Relaxed surfaces of ZnSnSb2 (I-42d)

Miller indices refer to the conventional cell with roughly a = 6.3 Å, c = 12.6 Å. A slab's termination, or an adsorbate's site, needn't be the most stable one. Unless it was free, the lattice is the bulk crystal's, which may come from another functional.

A (111) slab (20 Sb, 10 Sn and 10 Zn atoms), relaxed in r2SCAN+rVV10 with the first 16 atoms held:
40
Lattice="8.8775 0 0 -4.4388 13.3662 0 0 0 24.3351" pbc="T T F"
Sb 0.118 0.789 10.28
Sb 4.321 0.71 10.503
Zn 2.219 2.236 10.915
Sn 6.658 2.236 10.915
Sb 2.101 10.445 11.327
Sb -2.101 10.366 11.549
Zn 0 11.892 11.962
Sn 4.439 11.892 11.962
Sb 4.557 6.735 12.374
Sb -0.118 6.656 12.596
Zn -2.219 8.182 13.008
Sn 2.219 8.182 13.008
Sb 2.101 3.025 13.42
Sb 6.776 2.946 13.643
Zn 0 4.472 14.055
Sn 4.439 4.472 14.055
Sb 2.339 11.669 6.936
Sb -2.291 11.745 7
Sb 0.039 8.056 7.999
Sn 0.1 12.699 8.093
Zn 4.406 12.664 8.15
Zn 1.987 9.695 8.717
Sn -2.205 9.566 8.812
Sb 4.195 8.246 8.89
Sb 6.642 4.365 9.036
Sb 2.375 4.503 9.748
Zn 4.622 5.849 9.846
Sn -0.036 5.954 9.878
Sb -0.024 12.495 14.531
Zn 6.583 0.521 14.563
Sb 4.442 12.654 14.714
Sn 2.321 0.906 15.33
Sb -2.118 9 15.537
Zn 4.464 10.178 15.571
Sb 2.24 8.875 15.739
Sn -2.082 6.388 16.503
Zn 2.212 6.363 16.463
Sb 0.137 4.796 16.735
Sn 0.061 10.548 16.66
Sb 4.406 4.918 16.829

A (114) slab (16 Sb, 8 Sn and 8 Zn atoms), relaxed in r2SCAN+rVV10 with the first 12 atoms held:
32
Lattice="8.8775 0 0 4.4388 10.888 0 0 0 24.6279" pbc="T T F"
Sb 4.557 10.118 10.995
Sn 4.439 7.299 11.063
Zn 8.878 7.299 11.063
Sb 8.76 9.925 11.132
Zn 2.219 0.046 12.348
Sn 6.658 0.046 12.348
Sb 6.54 2.864 12.28
Sb 2.337 2.672 12.416
Zn 4.439 3.68 13.633
Sn 8.878 3.68 13.633
Sb 8.996 6.498 13.565
Sb 4.321 6.306 13.701
Sb 11.055 8.404 7.493
Sb 6.794 8.414 7.571
Sb 4.501 2.217 8.024
Zn 4.488 9.543 8.112
Sn 8.918 10.211 8.385
Sb 8.8 1.253 8.871
Sn 2.19 3.124 9.567
Sb 6.77 6.437 9.639
Sb 10.963 6.467 9.627
Zn 6.531 2.485 9.651
Zn 11.11 7.51 14.706
Sb 6.73 10.025 14.901
Sb 11.096 10.116 15.099
Sn 6.681 7.063 15.186
Zn 8.975 0.329 15.632
Sb 4.404 3.052 16.22
Zn 6.627 4.479 16.291
Sb 8.861 2.96 16.367
Sn 2.225 4.863 16.4
Sn 4.376 0.11 16.715
